Relaxed surfaces of Ba8Pt3Cu (R-3m)

Miller indices refer to the conventional cell with roughly a = 9.3 Å, c = 22.5 Å. A slab's termination, or an adsorbate's site, needn't be the most stable one. Unless it was free, the lattice is the bulk crystal's, which may come from another functional.

A (0001) slab (16 Ba, 2 Cu and 6 Pt atoms), relaxed in RPBE:
24
Lattice="9.1282 0 0 -4.5641 7.9053 0 0 0 26.472" pbc="T T F"
Ba 0 0 7.538
Ba 4.564 0.074 7.529
Ba 2.346 3.916 7.529
Ba 6.782 3.916 7.529
Pt 2.281 1.317 9.265
Pt 6.847 1.317 9.265
Cu 0 5.27 9.263
Pt 4.564 5.272 9.265
Ba 0 2.572 11.029
Ba 4.564 2.635 11.023
Ba -2.337 6.619 11.029
Ba 2.337 6.619 11.029
Ba 2.227 1.286 15.443
Ba 6.901 1.286 15.443
Ba 0 5.27 15.449
Ba 4.564 5.333 15.443
Pt 0 2.634 17.207
Cu 4.564 2.635 17.209
Pt -2.283 6.588 17.207
Pt 2.283 6.588 17.207
Ba 0 0 18.934
Ba -2.218 3.99 18.943
Ba 2.218 3.99 18.943
Ba 0 7.831 18.943

A (0001) slab with H added as an adsorbate (16 Ba, 2 Cu, 1 H and 6 Pt atoms), relaxed in RPBE with the first 12 atoms held:
25
Lattice="9.1282 0 0 -4.5641 7.9053 0 0 0 26.472" pbc="T T F"
Ba 0 0 6.288
Ba 4.564 0.074 6.279
Ba 2.346 3.916 6.279
Ba 6.782 3.916 6.279
Pt 2.281 1.317 8.015
Pt 6.847 1.317 8.015
Cu 0 5.27 8.013
Pt 4.564 5.272 8.015
Ba 0 2.572 9.779
Ba 4.564 2.635 9.773
Ba -2.337 6.619 9.779
Ba 2.337 6.619 9.779
Ba 0 5.359 14.117
Ba 2.254 1.391 14.208
Ba 6.874 1.391 14.208
Ba 4.564 5.393 14.209
Pt 0 2.736 15.908
Pt -2.274 6.675 15.909
Pt 2.274 6.675 15.909
Cu 4.564 2.726 16.052
Ba 0 0.093 17.625
Ba -2.099 4.15 17.762
Ba 2.099 4.15 17.762
Ba 0 7.786 17.759
H 0 5.363 18.939

A (0001) slab with H added as an adsorbate (16 Ba, 2 Cu, 1 H and 6 Pt atoms), relaxed in RPBE with the first 12 atoms held:
25
Lattice="9.1282 0 0 -4.5641 7.9053 0 0 0 26.472" pbc="T T F"
Ba 0 0 6.288
Ba 4.564 0.074 6.279
Ba 2.346 3.916 6.279
Ba 6.782 3.916 6.279
Pt 2.281 1.317 8.015
Pt 6.847 1.317 8.015
Cu 0 5.27 8.013
Pt 4.564 5.272 8.015
Ba 0 2.572 9.779
Ba 4.564 2.635 9.773
Ba -2.337 6.619 9.779
Ba 2.337 6.619 9.779
Ba 2.264 1.307 14.243
Ba 6.865 1.307 14.243
Ba 0 5.27 14.214
Ba 4.564 5.291 14.243
Pt 0 2.631 15.968
Pt -2.285 6.59 15.968
Pt 2.285 6.59 15.968
Cu 4.564 2.635 16.267
Ba 0 0 17.696
Ba -2.216 3.991 17.765
Ba 2.216 3.991 17.765
Ba 0 7.828 17.765
H 4.564 2.635 18.037

A (0001) slab with CO added as an adsorbate (16 Ba, 1 C, 2 Cu, 1 O and 6 Pt atoms), relaxed in RPBE with the first 12 atoms held:
26
Lattice="9.1282 0 0 -4.5641 7.9053 0 0 0 26.472" pbc="T T F"
Ba 0 0 6.288
Ba 4.564 0.074 6.279
Ba 2.346 3.916 6.279
Ba 6.782 3.916 6.279
Pt 2.281 1.317 8.015
Pt 6.847 1.317 8.015
Cu 0 5.27 8.013
Pt 4.564 5.272 8.015
Ba 0 2.572 9.779
Ba 4.564 2.635 9.773
Ba -2.337 6.619 9.779
Ba 2.337 6.619 9.779
Ba 0.038 5.264 14.12
Ba 2.249 1.29 14.196
Ba 6.819 1.35 14.211
Ba 4.586 5.337 14.195
Pt -0.002 2.62 15.881
Pt -2.264 6.594 15.9
Pt 2.308 6.621 15.881
Cu 4.522 2.676 16.298
Ba 0.027 0.001 17.619
Ba 2.189 4.023 17.715
Ba -2.097 4.015 17.767
Ba 0.053 7.739 17.767
C 4.527 2.673 18.279
O 5.383 2.18 19.066

A (0001) slab with CO added as an adsorbate (16 Ba, 1 C, 2 Cu, 1 O and 6 Pt atoms), relaxed in RPBE with the first 12 atoms held:
26
Lattice="9.1282 0 0 -4.5641 7.9053 0 0 0 26.472" pbc="T T F"
Ba 0 0 6.288
Ba 4.564 0.074 6.279
Ba 2.346 3.916 6.279
Ba 6.782 3.916 6.279
Pt 2.281 1.317 8.015
Pt 6.847 1.317 8.015
Cu 0 5.27 8.013
Pt 4.564 5.272 8.015
Ba 0 2.572 9.779
Ba 4.564 2.635 9.773
Ba -2.337 6.619 9.779
Ba 2.337 6.619 9.779
Ba -0.002 5.268 14.175
Ba 2.247 1.295 14.258
Ba 6.879 1.295 14.256
Ba 4.563 5.307 14.255
Pt -0.003 2.647 15.977
Pt -2.271 6.576 15.975
Pt 2.268 6.577 15.972
Cu 4.563 2.631 16.095
Ba 4.562 7.903 17.701
Ba -2.145 4.03 17.769
Ba 2.139 4.032 17.768
Ba -0.001 7.734 17.77
C 0.006 5.276 19.869
O 0 5.264 21.045

A (0001) slab with C added as an adsorbate (16 Ba, 1 C, 2 Cu and 6 Pt atoms), relaxed in RPBE with the first 12 atoms held:
25
Lattice="9.1282 0 0 -4.5641 7.9053 0 0 0 26.472" pbc="T T F"
Ba 0 0 6.288
Ba 4.564 0.074 6.279
Ba 2.346 3.916 6.279
Ba 6.782 3.916 6.279
Pt 2.281 1.317 8.015
Pt 6.847 1.317 8.015
Cu 0 5.27 8.013
Pt 4.564 5.272 8.015
Ba 0 2.572 9.779
Ba 4.564 2.635 9.773
Ba -2.337 6.619 9.779
Ba 2.337 6.619 9.779
Ba 2.191 1.265 14.151
Ba 6.937 1.265 14.151
Ba 0 5.27 14.197
Ba 4.564 5.375 14.151
Cu 4.564 2.635 15.797
Pt 0 2.619 15.941
Pt -2.296 6.596 15.941
Pt 2.296 6.596 15.941
C 4.564 2.635 17.638
Ba 0 0 17.652
Ba -2.28 3.954 17.798
Ba 2.28 3.954 17.798
Ba 0 7.902 17.798

A (0001) slab with C added as an adsorbate (16 Ba, 1 C, 2 Cu and 6 Pt atoms), relaxed in RPBE with the first 12 atoms held:
25
Lattice="9.1282 0 0 -4.5641 7.9053 0 0 0 26.472" pbc="T T F"
Ba 0 0 6.288
Ba 4.564 0.074 6.279
Ba 2.346 3.916 6.279
Ba 6.782 3.916 6.279
Pt 2.281 1.317 8.015
Pt 6.847 1.317 8.015
Cu 0 5.27 8.013
Pt 4.564 5.272 8.015
Ba 0 2.572 9.779
Ba 4.564 2.635 9.773
Ba -2.337 6.619 9.779
Ba 2.337 6.619 9.779
Ba 6.848 1.323 13.978
Ba 4.653 5.515 14.236
Ba 2.189 1.626 14.333
Ba -0.15 5.472 14.275
Pt 2.289 6.633 15.861
Pt -0.501 2.901 16.116
Cu 5.086 2.908 16.1
Pt -2.291 6.999 16.103
C 6.8 2.245 16.722
Ba 2.212 4.118 17.629
Ba 4.839 0.329 17.685
Ba 8.926 0.286 17.699
Ba -2.244 4.598 18.178

A (0001) slab with O added as an adsorbate (16 Ba, 2 Cu, 1 O and 6 Pt atoms), relaxed in RPBE with the first 12 atoms held:
25
Lattice="9.1282 0 0 -4.5641 7.9053 0 0 0 26.472" pbc="T T F"
Ba 0 0 6.288
Ba 4.564 0.074 6.279
Ba 2.346 3.916 6.279
Ba 6.782 3.916 6.279
Pt 2.281 1.317 8.015
Pt 6.847 1.317 8.015
Cu 0 5.27 8.013
Pt 4.564 5.272 8.015
Ba 0 2.572 9.779
Ba 4.564 2.635 9.773
Ba -2.337 6.619 9.779
Ba 2.337 6.619 9.779
Ba 0 5.396 14.086
Ba 2.269 1.437 14.166
Ba 6.859 1.437 14.166
Ba 4.564 5.413 14.17
Pt 0 2.743 15.81
Pt -2.304 6.732 15.809
Pt 2.304 6.732 15.809
Cu 4.564 2.762 16.097
Ba 0 0.134 17.532
Ba -1.978 4.26 17.865
Ba 1.978 4.26 17.865
Ba 0 7.686 17.863
O 0 5.403 18.65

A (0001) slab with O added as an adsorbate (16 Ba, 2 Cu, 1 O and 6 Pt atoms), relaxed in RPBE with the first 12 atoms held:
25
Lattice="9.1282 0 0 -4.5641 7.9053 0 0 0 26.472" pbc="T T F"
Ba 0 0 6.288
Ba 4.564 0.074 6.279
Ba 2.346 3.916 6.279
Ba 6.782 3.916 6.279
Pt 2.281 1.317 8.015
Pt 6.847 1.317 8.015
Cu 0 5.27 8.013
Pt 4.564 5.272 8.015
Ba 0 2.572 9.779
Ba 4.564 2.635 9.773
Ba -2.337 6.619 9.779
Ba 2.337 6.619 9.779
Ba 2.211 1.277 14.154
Ba 6.917 1.277 14.154
Ba 4.564 5.352 14.154
Ba 0 5.27 14.324
Cu 4.564 2.635 15.874
Pt 0 2.596 15.997
Pt -2.316 6.607 15.997
Pt 2.316 6.607 15.997
Ba 0 0 17.687
Ba 4.564 0.133 17.824
Ba 2.397 3.886 17.824
Ba 6.731 3.886 17.824
O 4.564 2.635 18.049

A (0001) slab with OH added as an adsorbate (16 Ba, 2 Cu, 1 H, 1 O and 6 Pt atoms), relaxed in RPBE with the first 12 atoms held:
26
Lattice="9.1282 0 0 -4.5641 7.9053 0 0 0 26.472" pbc="T T F"
Ba 0 0 6.288
Ba 4.564 0.074 6.279
Ba 2.346 3.916 6.279
Ba 6.782 3.916 6.279
Pt 2.281 1.317 8.015
Pt 6.847 1.317 8.015
Cu 0 5.27 8.013
Pt 4.564 5.272 8.015
Ba 0 2.572 9.779
Ba 4.564 2.635 9.773
Ba -2.337 6.619 9.779
Ba 2.337 6.619 9.779
Ba 2.283 1.247 14.16
Ba 6.845 1.247 14.16
Ba 0 5.341 14.175
Ba 4.564 5.327 14.32
Pt 0 2.64 15.674
Pt -2.26 6.602 16.021
Pt 2.26 6.602 16.021
Cu 4.564 2.611 16.057
Ba 0 0.188 17.733
Ba 0 7.824 17.73
Ba -2.055 3.886 17.774
Ba 2.055 3.886 17.774
O 0 2.633 19.116
H 0 2.625 20.089

A (0001) slab with OH added as an adsorbate (16 Ba, 2 Cu, 1 H, 1 O and 6 Pt atoms), relaxed in RPBE with the first 12 atoms held:
26
Lattice="9.1282 0 0 -4.5641 7.9053 0 0 0 26.472" pbc="T T F"
Ba 0 0 6.288
Ba 4.564 0.074 6.279
Ba 2.346 3.916 6.279
Ba 6.782 3.916 6.279
Pt 2.281 1.317 8.015
Pt 6.847 1.317 8.015
Cu 0 5.27 8.013
Pt 4.564 5.272 8.015
Ba 0 2.572 9.779
Ba 4.564 2.635 9.773
Ba -2.337 6.619 9.779
Ba 2.337 6.619 9.779
Ba 2.162 1.248 14.15
Ba 6.966 1.248 14.15
Ba 4.564 5.408 14.15
Ba 0 5.27 14.304
Cu 4.564 2.635 15.619
Pt 0 2.603 15.996
Pt -2.31 6.604 15.996
Pt 2.31 6.604 15.996
Ba 0 0 17.699
Ba 4.564 0.124 17.737
Ba 2.39 3.891 17.737
Ba 6.739 3.891 17.737
O 4.564 2.635 18.954
H 4.564 2.635 19.928

A (0001) slab with OH added as an adsorbate (16 Ba, 2 Cu, 1 H, 1 O and 6 Pt atoms), relaxed in RPBE with the first 12 atoms held:
26
Lattice="9.1282 0 0 -4.5641 7.9053 0 0 0 26.472" pbc="T T F"
Ba 0 0 6.288
Ba 4.564 0.074 6.279
Ba 2.346 3.916 6.279
Ba 6.782 3.916 6.279
Pt 2.281 1.317 8.015
Pt 6.847 1.317 8.015
Cu 0 5.27 8.013
Pt 4.564 5.272 8.015
Ba 0 2.572 9.779
Ba 4.564 2.635 9.773
Ba -2.337 6.619 9.779
Ba 2.337 6.619 9.779
Ba 0 5.324 14.15
Ba 2.254 1.354 14.228
Ba 6.874 1.354 14.228
Ba 4.564 5.355 14.235
Pt 0 2.7 15.935
Pt -2.279 6.644 15.936
Pt 2.279 6.644 15.936
Cu 4.564 2.69 16.102
Ba 0 0.067 17.636
Ba -2.088 4.133 17.829
Ba 2.088 4.133 17.829
Ba 0 7.74 17.821
O 0 5.337 19.108
H 0 5.34 20.081

A (0001) slab (16 Ba, 2 Cu and 6 Pt atoms), relaxed in RPBE with the first 12 atoms held:
24
Lattice="9.1282 0 0 -4.5641 7.9053 0 0 0 26.472" pbc="T T F"
Ba 0 0 6.288
Ba 4.564 0.074 6.279
Ba 2.346 3.916 6.279
Ba 6.782 3.916 6.279
Pt 2.281 1.317 8.015
Pt 6.847 1.317 8.015
Cu 0 5.27 8.013
Pt 4.564 5.272 8.015
Ba 0 2.572 9.779
Ba 4.564 2.635 9.773
Ba -2.337 6.619 9.779
Ba 2.337 6.619 9.779
Ba 2.227 1.329 14.244
Ba 6.901 1.329 14.244
Ba 0 5.313 14.249
Ba 4.564 5.376 14.244
Pt 0 2.676 15.994
Cu 4.564 2.678 16.006
Pt -2.285 6.633 15.994
Pt 2.285 6.633 15.994
Ba 0 0.045 17.733
Ba -2.218 4.034 17.741
Ba 2.218 4.034 17.741
Ba 0 7.875 17.74

A (0001) slab (8 Ba, 1 Cu and 3 Pt atoms), relaxed in RPBE:
12
Lattice="9.1282 0 0 -4.5641 7.9053 0 0 0 19.2352" pbc="T T F"
Ba 0 0 7.901
Ba 4.564 0.063 7.896
Ba 2.337 3.921 7.896
Ba 6.791 3.921 7.896
Pt 2.282 1.318 9.618
Pt 6.846 1.318 9.618
Cu 0 5.27 9.618
Pt 4.564 5.27 9.618
Ba 0 2.572 11.339
Ba 4.564 2.635 11.334
Ba -2.337 6.619 11.339
Ba 2.337 6.619 11.339

A (0001) slab with N added as an adsorbate (8 Ba, 1 Cu, 1 N and 3 Pt atoms), relaxed in RPBE with the first 8 atoms held:
13
Lattice="9.1282 0 0 -4.5641 7.9053 0 0 0 19.2352" pbc="T T F"
Ba 4.564 0.063 6.646
Ba 2.337 3.921 6.646
Ba 6.791 3.921 6.646
Ba 0 0 6.651
Pt 2.282 1.318 8.368
Pt 6.846 1.318 8.368
Cu 0 5.27 8.368
Pt 4.564 5.27 8.368
Ba 4.564 2.635 10.035
N 0 5.27 10.243
Ba 0 2.71 10.275
Ba -2.217 6.55 10.275
Ba 2.218 6.551 10.274

A (0001) slab with S added as an adsorbate (16 Ba, 2 Cu, 6 Pt and 1 S atoms), relaxed in RPBE with the first 12 atoms held:
25
Lattice="9.1282 0 0 -4.5641 7.9053 0 0 0 26.472" pbc="T T F"
Ba 0 0 6.288
Ba 4.564 0.074 6.279
Ba 2.346 3.916 6.279
Ba 6.782 3.916 6.279
Pt 2.281 1.317 8.015
Pt 6.847 1.317 8.015
Cu 0 5.27 8.013
Pt 4.564 5.272 8.015
Ba 0 2.572 9.779
Ba 4.564 2.635 9.773
Ba -2.337 6.619 9.779
Ba 2.337 6.619 9.779
Ba 0 5.27 14.091
Ba 2.249 1.299 14.161
Ba 6.879 1.299 14.161
Ba 4.564 5.308 14.161
Pt 0 2.621 15.864
Pt -2.294 6.595 15.864
Pt 2.294 6.595 15.864
Cu 4.564 2.635 16.063
Ba 0 0 17.567
Ba -2.085 4.066 17.805
Ba 2.085 4.066 17.805
Ba 0 7.678 17.805
S 0 5.27 19.539

A (0001) slab with S added as an adsorbate (16 Ba, 2 Cu, 6 Pt and 1 S atoms), relaxed in RPBE with the first 12 atoms held:
25
Lattice="9.1282 0 0 -4.5641 7.9053 0 0 0 26.472" pbc="T T F"
Ba 0 0 6.288
Ba 4.564 0.074 6.279
Ba 2.346 3.916 6.279
Ba 6.782 3.916 6.279
Pt 2.281 1.317 8.015
Pt 6.847 1.317 8.015
Cu 0 5.27 8.013
Pt 4.564 5.272 8.015
Ba 0 2.572 9.779
Ba 4.564 2.635 9.773
Ba -2.337 6.619 9.779
Ba 2.337 6.619 9.779
Ba 2.208 1.275 14.167
Ba 6.921 1.275 14.167
Ba 4.564 5.356 14.167
Ba 0 5.27 14.259
Cu 4.564 2.635 15.885
Pt 0 2.595 15.964
Pt -2.317 6.608 15.964
Pt 2.317 6.608 15.964
Ba 0 0 17.652
Ba 4.564 0.023 17.79
Ba 2.302 3.941 17.79
Ba 6.826 3.941 17.79
S 4.564 2.635 19.236

A (0001) slab (16 Ba, 2 Cu and 6 Pt atoms), relaxed in r2SCAN+rVV10:
24
Lattice="9.1448 0 0 -4.5724 7.9196 0 0 0 26.6565" pbc="T T F"
Ba 0 0 7.906
Ba 4.572 0.076 7.907
Ba 2.352 3.922 7.907
Ba 6.792 3.922 7.907
Pt 2.285 1.319 9.573
Pt 6.86 1.319 9.573
Cu 0 5.28 9.552
Pt 4.572 5.281 9.573
Ba 0 2.579 11.255
Ba 4.572 2.64 11.268
Ba -2.339 6.63 11.255
Ba 2.339 6.63 11.255
Ba 2.233 1.289 15.401
Ba 6.912 1.289 15.401
Ba 0 5.28 15.389
Ba 4.572 5.341 15.401
Pt 0 2.639 17.084
Cu 4.572 2.64 17.104
Pt -2.287 6.6 17.084
Pt 2.287 6.6 17.084
Ba -2.22 3.998 18.749
Ba 2.22 3.998 18.749
Ba 0 7.843 18.749
Ba 0 0 18.75
